Relaxed crystal structures

K2HfF6 (C2/c), relaxed in r2SCAN:
{"group": "C2/c", "cell": {"a": 6.553, "b": 11.386, "c": 6.871, "beta": 90.96}, "sites": [["K", "8f", 0.021, 0.1561, 0.0024], ["Hf", "4e", 0, 0.4517, 0.25], ["F", "8f", 0.0337, 0.4011, 0.954], ["F", "8f", 0.1899, 0.3062, 0.2766], ["F", "8f", 0.2095, 0.0132, 0.28]]}

Na2HfF6 (C2/c), relaxed in r2SCAN:
{"group": "C2/c", "cell": {"a": 5.4, "b": 15.704, "c": 5.437, "beta": 90.27}, "sites": [["Hf", "4e", 0, 0.0941, 0.25], ["Na", "4e", 0, 0.4075, 0.25], ["Na", "4e", 0, 0.7502, 0.25], ["F", "8f", 0.2087, 0.0021, 0.6149], ["F", "8f", 0.2562, 0.1564, 0.4491], ["F", "8f", 0.7952, 0.1572, 0.5107]]}

Na2HfF6 (P-1), relaxed in r2SCAN:
{"group": "P-1", "cell": {"a": 5.379, "b": 8.749, "c": 5.519, "alpha": 85.96, "beta": 89.31, "gamma": 66.7}, "sites": [["Hf", "2i", 0.9266, 0.1945, 0.3279], ["Na", "2i", 0.6189, 0.8149, 0.1673], ["Na", "2i", 0.2421, 0.4882, 0.2637], ["F", "2i", 0.1615, 0.0218, 0.6263], ["F", "2i", 0.2413, 1.0417, 0.1485], ["F", "2i", 0.0998, 0.321, 0.5157], ["F", "2i", 0.6352, 0.309, 0.5725], ["F", "2i", 0.5898, 0.269, 0.1186], ["F", "2i", -0.0171, 0.3559, 1.0714]]}

Na2HfF6 (P-1), relaxed in r2SCAN:
{"group": "P-1", "cell": {"a": 7.482, "b": 6.497, "c": 5.529, "alpha": 64.38, "beta": 88.44, "gamma": 72.85}, "sites": [["Hf", "2i", 0.2498, 0, 0.0012], ["Na", "2i", 0.103, 0.6257, 0.6727], ["Na", "2i", 0.4141, 0.3733, 0.2989], ["F", "2i", 0.0217, 0.8797, 0.2311], ["F", "2i", 0.471, 0.1214, 0.1093], ["F", "2i", 0.1261, 0.2636, 0.1074], ["F", "2i", 0.3643, 0.7346, 0.373], ["F", "2i", 0.2447, 0.2798, 0.6367], ["F", "2i", 0.2674, 0.7161, 0.9177]]}

K2HfF6 (P-3m1), relaxed in r2SCAN:
{"group": "P-3m1", "cell": {"a": 5.925, "c": 4.619}, "sites": [["K", "2d", "1/3", "2/3", 0.6917], ["Hf", "1a", 0, 0, 0], ["F", "6i", 0.1634, 0.8366, 0.2364]]}

RbNaHfF6 (P-1), relaxed in LDA:
{"group": "P-1", "cell": {"a": 7.27, "b": 7.192, "c": 5.89, "alpha": 63.87, "beta": 84.46, "gamma": 61.5}, "sites": [["Hf", "2i", 0.2503, 0.0007, 0.0183], ["Na", "2i", 0.1919, 0.6946, 0.6165], ["Rb", "2i", 0.2957, 0.3767, 0.3091], ["F", "2i", 0.0377, 0.8382, 0.2065], ["F", "2i", 0.4934, 0.0297, 0.1812], ["F", "2i", 0.1157, 0.1179, 0.2771], ["F", "2i", 0.4201, 0.6972, 0.3257], ["F", "2i", 0.175, 0.3481, 0.8001], ["F", "2i", 0.301, 0.7682, 0.8805]]}
